Relaxed structures from a DFT study of TaCp(CO)2 adsorbed on N-terminated ε-TaN(10-11)

They can include metastable forms and reference structures, such as a clean host or a free molecule. Learned potentials proposed many of the starting structures, and made any amorphous part.

A slab (C7H5N84O2Ta85), relaxed in rev-vdW-DF2 with the first 98 atoms held:
183
Lattice="14.9646 0 0 -5.2147 13.088 0 0 0 27.5" pbc="T T F"
N 11.251 1.442 6
N 1.955 3.312 6
N 7.623 5.182 6
N -1.673 7.051 6
N 3.996 8.921 6
N 9.664 10.791 6
N 0.368 12.661 6
Ta 7.607 0.112 6.553
Ta 13.276 1.981 6.553
Ta 3.98 3.851 6.553
Ta 9.648 5.721 6.553
Ta 0.352 7.59 6.553
Ta 6.02 9.46 6.553
Ta -3.276 11.33 6.553
N 3.023 0.073 6.961
Ta 1.599 1.541 6.961
N 8.692 1.943 6.961
Ta 7.267 3.411 6.961
N -0.604 3.812 6.961
Ta -2.029 5.281 6.961
N 5.064 5.682 6.961
Ta 3.64 7.15 6.961
N 10.732 7.552 6.961
Ta 9.308 9.02 6.961
N 1.436 9.422 6.961
Ta 0.012 10.89 6.961
N 7.105 11.291 6.961
Ta 5.68 12.76 6.961
Ta 4.886 1.101 7.369
Ta 10.555 2.971 7.369
Ta 1.259 4.841 7.369
Ta 6.927 6.711 7.369
Ta -2.369 8.58 7.369
Ta 3.3 10.45 7.369
Ta 8.968 12.32 7.369
N -0.182 1.239 7.922
N 5.487 3.109 7.922
N 11.155 4.979 7.922
N 1.859 6.848 7.922
N 7.527 8.718 7.922
N -1.769 10.588 7.922
N 3.9 12.457 7.922
N 6.716 0.673 8.447
N 12.385 2.542 8.447
N 3.089 4.412 8.447
N 8.757 6.282 8.447
N -0.539 8.151 8.447
N 5.129 10.021 8.447
N -4.167 11.891 8.447
Ta 8.741 1.212 9
Ta -0.555 3.081 9
Ta 5.113 4.951 9
Ta 10.782 6.821 9
Ta 1.486 8.69 9
Ta 7.154 10.56 9
Ta -2.142 12.43 9
Ta 12.029 0.772 9.408
N 4.157 1.173 9.408
Ta 2.733 2.641 9.408
N 9.826 3.043 9.408
Ta 8.401 4.511 9.408
N 0.529 4.912 9.408
Ta -0.895 6.381 9.408
N 6.198 6.782 9.408
Ta 4.773 8.251 9.408
N -3.098 8.652 9.408
Ta 10.442 10.12 9.408
N 2.57 10.521 9.408
Ta 1.146 11.99 9.408
N 8.239 12.391 9.408
Ta 0.352 0.332 9.816
Ta 6.02 2.201 9.816
Ta 11.689 4.071 9.816
Ta 2.393 5.941 9.816
Ta 8.061 7.811 9.816
Ta -1.235 9.68 9.816
Ta 4.433 11.55 9.816
N 10.248 0.469 10.369
N 0.952 2.339 10.369
N 6.62 4.209 10.369
N 12.289 6.078 10.369
N 2.993 7.948 10.369
N 8.661 9.818 10.369
N -0.635 11.688 10.369
N 7.85 1.772 10.894
N -1.446 3.642 10.894
N 4.223 5.512 10.894
N 9.891 7.382 10.894
N 0.595 9.251 10.894
N 6.263 11.121 10.894
N -3.033 12.991 10.894
Ta 4.206 0.442 11.447
Ta 9.875 2.312 11.447
Ta 0.579 4.181 11.447
Ta 6.247 6.051 11.447
Ta -3.049 7.921 11.447
Ta 2.619 9.79 11.447
Ta 8.288 11.66 11.447
Ta 7.519 -0.001 11.844
N 14.58 0.4 11.85
N 5.287 2.269 11.844
N 10.96 4.151 11.842
Ta 13.163 1.867 11.867
Ta 3.861 3.735 11.858
Ta 9.545 5.611 11.852
N 1.673 5.996 11.867
Ta 0.264 7.471 11.854
N 7.343 7.871 11.855
Ta 5.934 9.348 11.859
N -1.956 9.746 11.861
Ta -3.368 11.219 11.855
N 3.719 11.616 11.865
Ta 1.495 1.421 12.277
Ta 7.149 3.3 12.267
Ta 12.828 5.176 12.266
Ta 3.527 7.036 12.267
Ta 9.205 8.905 12.269
Ta -0.093 10.78 12.27
Ta 5.572 12.668 12.277
N 11.35 1.593 12.773
N 2.071 3.434 12.8
N 7.759 5.316 12.799
N -1.524 7.188 12.794
N 4.141 9.052 12.8
N 9.81 10.918 12.792
N 0.527 12.79 12.782
N 3.341 0.951 13.297
N 8.963 2.839 13.334
N 5.339 6.566 13.335
N 11.027 8.461 13.339
N 1.734 10.305 13.336
N -0.325 4.679 13.364
N 7.386 12.178 13.392
Ta 5.422 1.581 13.89
Ta 11.024 3.502 13.901
Ta 1.785 5.294 13.948
Ta 7.424 7.217 13.936
Ta -1.853 9.096 13.938
Ta 3.804 10.97 13.939
Ta 9.433 12.754 13.897
Ta 8.55 1.039 14.264
N 0.76 1.478 14.307
Ta -0.756 2.884 14.316
N 6.426 3.42 14.332
Ta 4.912 4.761 14.276
N 12.089 5.326 14.307
Ta 10.591 6.666 14.273
N 2.813 7.141 14.321
Ta 1.315 8.498 14.271
N 8.51 9.009 14.339
Ta 6.986 10.343 14.268
N -0.755 10.892 14.345
N 4.821 12.794 14.308
Ta -2.231 12.305 14.364
Ta 11.971 0.768 14.646
Ta 8.314 4.49 14.602
Ta -0.971 6.345 14.595
Ta 4.705 8.211 14.591
Ta 10.39 10.095 14.597
Ta 1.083 11.938 14.594
Ta 2.671 2.427 14.73
N 12.421 2.674 15.114
N 5.23 10.039 15.148
N 6.796 0.69 15.157
N 3.202 4.38 15.162
N 8.838 6.305 15.167
N -0.435 8.166 15.156
N -4.044 11.941 15.303
C 13.789 0.407 15.852
C 3.372 0.95 15.959
Ta 0.821 0.618 16.358
O -1.367 12.954 16.424
O 12.639 0.066 16.452
H 9.147 11.741 18.211
H -3.097 11.688 18.301
C 9.812 12.592 18.335
H 13.577 1.211 18.423
C -3.732 12.566 18.389
C 1.938 0.814 18.534
C 14.606 0.865 18.452
H 2.975 1.132 18.582
C 0.803 1.67 18.568
H 0.825 2.755 18.635

A slab (C7H5N84O2Ta85), relaxed in rev-vdW-DF2 with the first 98 atoms held:
183
Lattice="14.9646 0 0 -5.2147 13.088 0 0 0 27.5" pbc="T T F"
N 11.251 1.442 6
N 1.955 3.312 6
N 7.623 5.182 6
N -1.673 7.051 6
N 3.996 8.921 6
N 9.664 10.791 6
N 0.368 12.661 6
Ta 7.607 0.112 6.553
Ta 13.276 1.981 6.553
Ta 3.98 3.851 6.553
Ta 9.648 5.721 6.553
Ta 0.352 7.59 6.553
Ta 6.02 9.46 6.553
Ta -3.276 11.33 6.553
N 3.023 0.073 6.961
Ta 1.599 1.541 6.961
N 8.692 1.943 6.961
Ta 7.267 3.411 6.961
N -0.604 3.812 6.961
Ta -2.029 5.281 6.961
N 5.064 5.682 6.961
Ta 3.64 7.15 6.961
N 10.732 7.552 6.961
Ta 9.308 9.02 6.961
N 1.436 9.422 6.961
Ta 0.012 10.89 6.961
N 7.105 11.291 6.961
Ta 5.68 12.76 6.961
Ta 4.886 1.101 7.369
Ta 10.555 2.971 7.369
Ta 1.259 4.841 7.369
Ta 6.927 6.711 7.369
Ta -2.369 8.58 7.369
Ta 3.3 10.45 7.369
Ta 8.968 12.32 7.369
N -0.182 1.239 7.922
N 5.487 3.109 7.922
N 11.155 4.979 7.922
N 1.859 6.848 7.922
N 7.527 8.718 7.922
N -1.769 10.588 7.922
N 3.9 12.457 7.922
N 6.716 0.673 8.447
N 12.385 2.542 8.447
N 3.089 4.412 8.447
N 8.757 6.282 8.447
N -0.539 8.151 8.447
N 5.129 10.021 8.447
N -4.167 11.891 8.447
Ta 8.741 1.212 9
Ta -0.555 3.081 9
Ta 5.113 4.951 9
Ta 10.782 6.821 9
Ta 1.486 8.69 9
Ta 7.154 10.56 9
Ta -2.142 12.43 9
Ta 12.029 0.772 9.408
N 4.157 1.173 9.408
Ta 2.733 2.641 9.408
N 9.826 3.043 9.408
Ta 8.401 4.511 9.408
N 0.529 4.912 9.408
Ta -0.895 6.381 9.408
N 6.198 6.782 9.408
Ta 4.773 8.251 9.408
N -3.098 8.652 9.408
Ta 10.442 10.12 9.408
N 2.57 10.521 9.408
Ta 1.146 11.99 9.408
N 8.239 12.391 9.408
Ta 0.352 0.332 9.816
Ta 6.02 2.201 9.816
Ta 11.689 4.071 9.816
Ta 2.393 5.941 9.816
Ta 8.061 7.811 9.816
Ta -1.235 9.68 9.816
Ta 4.433 11.55 9.816
N 10.248 0.469 10.369
N 0.952 2.339 10.369
N 6.62 4.209 10.369
N 12.289 6.078 10.369
N 2.993 7.948 10.369
N 8.661 9.818 10.369
N -0.635 11.688 10.369
N 7.85 1.772 10.894
N -1.446 3.642 10.894
N 4.223 5.512 10.894
N 9.891 7.382 10.894
N 0.595 9.251 10.894
N 6.263 11.121 10.894
N -3.033 12.991 10.894
Ta 4.206 0.442 11.447
Ta 9.875 2.312 11.447
Ta 0.579 4.181 11.447
Ta 6.247 6.051 11.447
Ta -3.049 7.921 11.447
Ta 2.619 9.79 11.447
Ta 8.288 11.66 11.447
Ta 7.518 -0.001 11.844
N 14.58 0.4 11.85
N 5.287 2.269 11.844
N 10.96 4.151 11.842
Ta 13.163 1.867 11.867
Ta 3.861 3.736 11.858
Ta 9.545 5.611 11.852
N 1.673 5.996 11.867
Ta 0.263 7.471 11.854
N 7.343 7.871 11.855
Ta 5.934 9.347 11.858
N -1.956 9.747 11.861
Ta -3.369 11.219 11.855
N 3.719 11.616 11.865
Ta 1.495 1.421 12.278
Ta 7.149 3.3 12.267
Ta 12.828 5.176 12.266
Ta 3.527 7.036 12.267
Ta 9.204 8.905 12.269
Ta -0.093 10.78 12.27
Ta 5.572 12.668 12.277
N 11.349 1.593 12.773
N 2.071 3.434 12.8
N 7.758 5.316 12.798
N -1.524 7.188 12.794
N 4.141 9.052 12.8
N 9.809 10.918 12.792
N 0.526 12.79 12.782
N 3.341 0.95 13.298
N 8.963 2.839 13.334
N 5.339 6.566 13.335
N 11.027 8.462 13.339
N 1.734 10.305 13.336
N -0.325 4.679 13.364
N 7.386 12.178 13.392
Ta 5.422 1.582 13.89
Ta 11.024 3.503 13.901
Ta 1.784 5.294 13.948
Ta 7.424 7.217 13.936
Ta -1.854 9.096 13.938
Ta 3.804 10.97 13.939
Ta 9.431 12.755 13.897
Ta 8.55 1.039 14.264
N 0.759 1.478 14.306
Ta -0.756 2.885 14.316
N 6.426 3.42 14.332
Ta 4.912 4.761 14.276
N 12.088 5.326 14.306
Ta 10.59 6.667 14.273
N 2.813 7.141 14.321
Ta 1.315 8.498 14.271
N 8.51 9.01 14.338
Ta 6.986 10.343 14.268
N -0.756 10.893 14.345
N 4.821 12.795 14.308
Ta -2.233 12.304 14.364
Ta 11.969 0.769 14.646
Ta 8.314 4.49 14.602
Ta -0.971 6.346 14.595
Ta 4.704 8.211 14.591
Ta 10.389 10.095 14.597
Ta 1.083 11.938 14.594
Ta 2.67 2.428 14.731
N 12.42 2.676 15.113
N 5.229 10.039 15.148
N 6.795 0.691 15.157
N 3.202 4.38 15.162
N 8.838 6.305 15.167
N -0.435 8.167 15.156
N -4.047 11.942 15.305
C 13.788 0.412 15.85
C 3.367 0.95 15.96
Ta 0.819 0.622 16.357
O -1.371 12.953 16.424
O 12.638 0.077 16.455
H 9.07 11.805 18.213
H -3.177 11.656 18.316
C 9.765 12.633 18.336
C -0.358 0.921 18.443
H 13.59 1.301 18.407
C -3.782 12.556 18.396
C 1.935 0.788 18.537
H 2.982 1.069 18.587
C 0.83 1.684 18.561
H 0.892 2.768 18.624

A slab (C7H5N84O2Ta85), relaxed in rev-vdW-DF2 with the first 98 atoms held:
183
Lattice="14.9646 0 0 -5.2147 13.088 0 0 0 27.5" pbc="T T F"
N 11.251 1.442 6
N 1.955 3.312 6
N 7.623 5.182 6
N -1.673 7.051 6
N 3.996 8.921 6
N 9.664 10.791 6
N 0.368 12.661 6
Ta 7.607 0.112 6.553
Ta 13.276 1.981 6.553
Ta 3.98 3.851 6.553
Ta 9.648 5.721 6.553
Ta 0.352 7.59 6.553
Ta 6.02 9.46 6.553
Ta -3.276 11.33 6.553
N 3.023 0.073 6.961
Ta 1.599 1.541 6.961
N 8.692 1.943 6.961
Ta 7.267 3.411 6.961
N -0.604 3.812 6.961
Ta -2.029 5.281 6.961
N 5.064 5.682 6.961
Ta 3.64 7.15 6.961
N 10.732 7.552 6.961
Ta 9.308 9.02 6.961
N 1.436 9.422 6.961
Ta 0.012 10.89 6.961
N 7.105 11.291 6.961
Ta 5.68 12.76 6.961
Ta 4.886 1.101 7.369
Ta 10.555 2.971 7.369
Ta 1.259 4.841 7.369
Ta 6.927 6.711 7.369
Ta -2.369 8.58 7.369
Ta 3.3 10.45 7.369
Ta 8.968 12.32 7.369
N -0.182 1.239 7.922
N 5.487 3.109 7.922
N 11.155 4.979 7.922
N 1.859 6.848 7.922
N 7.527 8.718 7.922
N -1.769 10.588 7.922
N 3.9 12.457 7.922
N 6.716 0.673 8.447
N 12.385 2.542 8.447
N 3.089 4.412 8.447
N 8.757 6.282 8.447
N -0.539 8.151 8.447
N 5.129 10.021 8.447
N -4.167 11.891 8.447
Ta 8.741 1.212 9
Ta -0.555 3.081 9
Ta 5.113 4.951 9
Ta 10.782 6.821 9
Ta 1.486 8.69 9
Ta 7.154 10.56 9
Ta -2.142 12.43 9
Ta 12.029 0.772 9.408
N 4.157 1.173 9.408
Ta 2.733 2.641 9.408
N 9.826 3.043 9.408
Ta 8.401 4.511 9.408
N 0.529 4.912 9.408
Ta -0.895 6.381 9.408
N 6.198 6.782 9.408
Ta 4.773 8.251 9.408
N -3.098 8.652 9.408
Ta 10.442 10.12 9.408
N 2.57 10.521 9.408
Ta 1.146 11.99 9.408
N 8.239 12.391 9.408
Ta 0.352 0.332 9.816
Ta 6.02 2.201 9.816
Ta 11.689 4.071 9.816
Ta 2.393 5.941 9.816
Ta 8.061 7.811 9.816
Ta -1.235 9.68 9.816
Ta 4.433 11.55 9.816
N 10.248 0.469 10.369
N 0.952 2.339 10.369
N 6.62 4.209 10.369
N 12.289 6.078 10.369
N 2.993 7.948 10.369
N 8.661 9.818 10.369
N -0.635 11.688 10.369
N 7.85 1.772 10.894
N -1.446 3.642 10.894
N 4.223 5.512 10.894
N 9.891 7.382 10.894
N 0.595 9.251 10.894
N 6.263 11.121 10.894
N -3.033 12.991 10.894
Ta 4.206 0.442 11.447
Ta 9.875 2.312 11.447
Ta 0.579 4.181 11.447
Ta 6.247 6.051 11.447
Ta -3.049 7.921 11.447
Ta 2.619 9.79 11.447
Ta 8.288 11.66 11.447
Ta 13.169 1.868 11.842
Ta 7.509 0 11.862
N 14.589 0.403 11.857
N 5.293 2.268 11.858
Ta 3.873 3.733 11.864
N 10.961 4.135 11.857
Ta 9.55 5.606 11.851
N 1.669 6.004 11.861
Ta 0.26 7.48 11.861
N 7.335 7.871 11.858
Ta 5.926 9.343 11.851
N -1.964 9.761 11.864
Ta -3.384 11.225 11.854
N 3.707 11.61 11.853
Ta 1.475 1.44 12.262
Ta 7.149 3.299 12.266
Ta 12.82 5.17 12.267
Ta 3.526 7.035 12.269
Ta 9.194 8.908 12.268
Ta -0.094 10.791 12.271
Ta 5.579 12.643 12.257
N 11.389 1.573 12.79
N 2.068 3.442 12.804
N 7.761 5.315 12.796
N -1.536 7.187 12.794
N 4.139 9.047 12.79
N 9.8 10.925 12.796
N 0.52 12.803 12.827
N 3.302 0.966 13.31
N 8.979 2.849 13.321
N -0.324 4.708 13.333
N 5.342 6.567 13.329
N 11.013 8.438 13.333
N 7.391 12.177 13.331
N 1.731 10.273 13.383
Ta 5.357 1.577 13.946
Ta 11.036 3.471 13.934
Ta 1.764 5.324 13.941
Ta 7.413 7.215 13.936
Ta -1.895 9.11 13.938
Ta 3.809 10.944 13.922
Ta 9.457 12.828 13.94
Ta 8.649 1.048 14.232
N 0.705 1.568 14.269
Ta -0.765 2.914 14.255
N 6.415 3.418 14.319
Ta 4.928 4.777 14.263
N 12.098 5.293 14.325
Ta 10.597 6.641 14.268
N 2.817 7.147 14.334
Ta 1.291 8.48 14.293
N 8.469 9.034 14.327
Ta 6.973 10.384 14.272
N -0.883 10.931 14.259
N 4.876 12.745 14.31
Ta -2.335 12.295 14.356
Ta 11.947 0.74 14.593
Ta 2.67 2.54 14.628
Ta 8.319 4.483 14.597
Ta -0.974 6.352 14.588
Ta 4.704 8.211 14.592
Ta 10.361 10.094 14.599
Ta 1.1 11.885 14.701
N -0.49 8.175 15.149
N 6.923 0.783 15.196
N 12.461 2.563 15.162
N 3.193 4.401 15.166
N 8.846 6.303 15.156
N 5.214 10.042 15.156
N -4.138 11.901 15.18
C 4.24 0.947 15.825
O 2.884 0.908 15.943
O 0.803 10.488 16.523
Ta 5.956 0.581 16.946
C 0.677 11.691 16.851
H 6.243 3.669 17.496
C 6.184 2.753 18.081
H 8.322 2.106 18.24
H 3.977 2.535 18.418
C 7.273 1.927 18.468
C 4.984 2.149 18.56
C 6.751 0.819 19.204
C 5.335 0.97 19.271
H 7.331 0.017 19.652
H 4.643 0.283 19.751

A slab (C7H5N84O2Ta85), relaxed in rev-vdW-DF2 with the first 98 atoms held:
183
Lattice="14.9646 0 0 -5.2147 13.088 0 0 0 27.5" pbc="T T F"
N 11.251 1.442 6
N 1.955 3.312 6
N 7.623 5.182 6
N -1.673 7.051 6
N 3.996 8.921 6
N 9.664 10.791 6
N 0.368 12.661 6
Ta 7.607 0.112 6.553
Ta 13.276 1.981 6.553
Ta 3.98 3.851 6.553
Ta 9.648 5.721 6.553
Ta 0.352 7.59 6.553
Ta 6.02 9.46 6.553
Ta -3.276 11.33 6.553
N 3.023 0.073 6.961
Ta 1.599 1.541 6.961
N 8.692 1.943 6.961
Ta 7.267 3.411 6.961
N -0.604 3.812 6.961
Ta -2.029 5.281 6.961
N 5.064 5.682 6.961
Ta 3.64 7.15 6.961
N 10.732 7.552 6.961
Ta 9.308 9.02 6.961
N 1.436 9.422 6.961
Ta 0.012 10.89 6.961
N 7.105 11.291 6.961
Ta 5.68 12.76 6.961
Ta 4.886 1.101 7.369
Ta 10.555 2.971 7.369
Ta 1.259 4.841 7.369
Ta 6.927 6.711 7.369
Ta -2.369 8.58 7.369
Ta 3.3 10.45 7.369
Ta 8.968 12.32 7.369
N -0.182 1.239 7.922
N 5.487 3.109 7.922
N 11.155 4.979 7.922
N 1.859 6.848 7.922
N 7.527 8.718 7.922
N -1.769 10.588 7.922
N 3.9 12.457 7.922
N 6.716 0.673 8.447
N 12.385 2.542 8.447
N 3.089 4.412 8.447
N 8.757 6.282 8.447
N -0.539 8.151 8.447
N 5.129 10.021 8.447
N -4.167 11.891 8.447
Ta 8.741 1.212 9
Ta -0.555 3.081 9
Ta 5.113 4.951 9
Ta 10.782 6.821 9
Ta 1.486 8.69 9
Ta 7.154 10.56 9
Ta -2.142 12.43 9
Ta 12.029 0.772 9.408
N 4.157 1.173 9.408
Ta 2.733 2.641 9.408
N 9.826 3.043 9.408
Ta 8.401 4.511 9.408
N 0.529 4.912 9.408
Ta -0.895 6.381 9.408
N 6.198 6.782 9.408
Ta 4.773 8.251 9.408
N -3.098 8.652 9.408
Ta 10.442 10.12 9.408
N 2.57 10.521 9.408
Ta 1.146 11.99 9.408
N 8.239 12.391 9.408
Ta 0.352 0.332 9.816
Ta 6.02 2.201 9.816
Ta 11.689 4.071 9.816
Ta 2.393 5.941 9.816
Ta 8.061 7.811 9.816
Ta -1.235 9.68 9.816
Ta 4.433 11.55 9.816
N 10.248 0.469 10.369
N 0.952 2.339 10.369
N 6.62 4.209 10.369
N 12.289 6.078 10.369
N 2.993 7.948 10.369
N 8.661 9.818 10.369
N -0.635 11.688 10.369
N 7.85 1.772 10.894
N -1.446 3.642 10.894
N 4.223 5.512 10.894
N 9.891 7.382 10.894
N 0.595 9.251 10.894
N 6.263 11.121 10.894
N -3.033 12.991 10.894
Ta 4.206 0.442 11.447
Ta 9.875 2.312 11.447
Ta 0.579 4.181 11.447
Ta 6.247 6.051 11.447
Ta -3.049 7.921 11.447
Ta 2.619 9.79 11.447
Ta 8.288 11.66 11.447
Ta 3.873 3.737 11.842
Ta 7.499 0.007 11.854
N 14.59 0.392 11.853
Ta 13.178 1.869 11.862
N 5.293 2.273 11.857
N 10.961 4.138 11.858
Ta 9.541 5.603 11.864
N 1.665 6.005 11.857
Ta 0.253 7.476 11.851
N 7.338 7.873 11.861
Ta 5.928 9.35 11.861
N -1.961 9.74 11.858
Ta -3.37 11.213 11.851
N 3.705 11.63 11.864
Ta 1.497 1.425 12.257
Ta 7.143 3.309 12.262
Ta 12.817 5.168 12.267
Ta 3.524 7.039 12.267
Ta 9.194 8.905 12.269
Ta -0.102 10.777 12.268
Ta 5.574 12.661 12.27
N 11.403 1.585 12.826
N 2.093 3.443 12.79
N 7.737 5.311 12.804
N -1.535 7.185 12.796
N 4.132 9.056 12.795
N 9.808 10.916 12.79
N 0.504 12.795 12.796
N 3.309 0.959 13.331
N 8.97 2.836 13.31
N -0.317 4.719 13.321
N 5.345 6.577 13.333
N 11.01 8.436 13.329
N 1.717 10.307 13.333
N 7.4 12.143 13.383
Ta 5.375 1.61 13.94
Ta 11.026 3.446 13.947
Ta 1.739 5.341 13.934
Ta 7.433 7.194 13.941
Ta -1.884 9.085 13.936
Ta 3.774 10.979 13.938
Ta 9.478 12.813 13.922
Ta -0.648 2.917 14.232
N 0.795 1.527 14.31
N 6.374 3.438 14.269
Ta 4.903 4.784 14.255
N 12.083 5.287 14.319
Ta 10.596 6.647 14.263
N 2.802 7.163 14.325
Ta 1.301 8.511 14.268
N 8.485 9.017 14.334
Ta 6.96 10.35 14.294
N -0.828 10.903 14.327
Ta -2.322 12.254 14.272
N 4.786 12.8 14.259
Ta 8.549 1.077 14.356
Ta 2.65 2.609 14.593
Ta 8.338 4.409 14.629
Ta -0.978 6.353 14.597
Ta 4.695 8.222 14.588
Ta 10.373 10.081 14.592
Ta 1.065 11.963 14.599
Ta 11.982 0.666 14.7
N 5.178 10.044 15.149
N 6.745 0.683 15.18
N 12.591 2.652 15.196
N 3.164 4.432 15.162
N 8.862 6.271 15.166
N -0.451 8.173 15.156
N -4.082 11.911 15.156
C 9.909 2.814 15.826
O 8.552 2.777 15.943
O 6.475 12.353 16.521
C 11.564 0.468 16.849
Ta 11.625 2.445 16.947
H 11.717 5.54 17.524
C 11.75 4.616 18.1
H -1.031 4.119 18.153
C 12.91 3.865 18.423
H 9.581 4.238 18.533
C 10.618 3.925 18.626
C 12.501 2.714 19.168
C 11.083 2.766 19.303
H 13.155 1.95 19.578
H 10.464 2.027 19.804
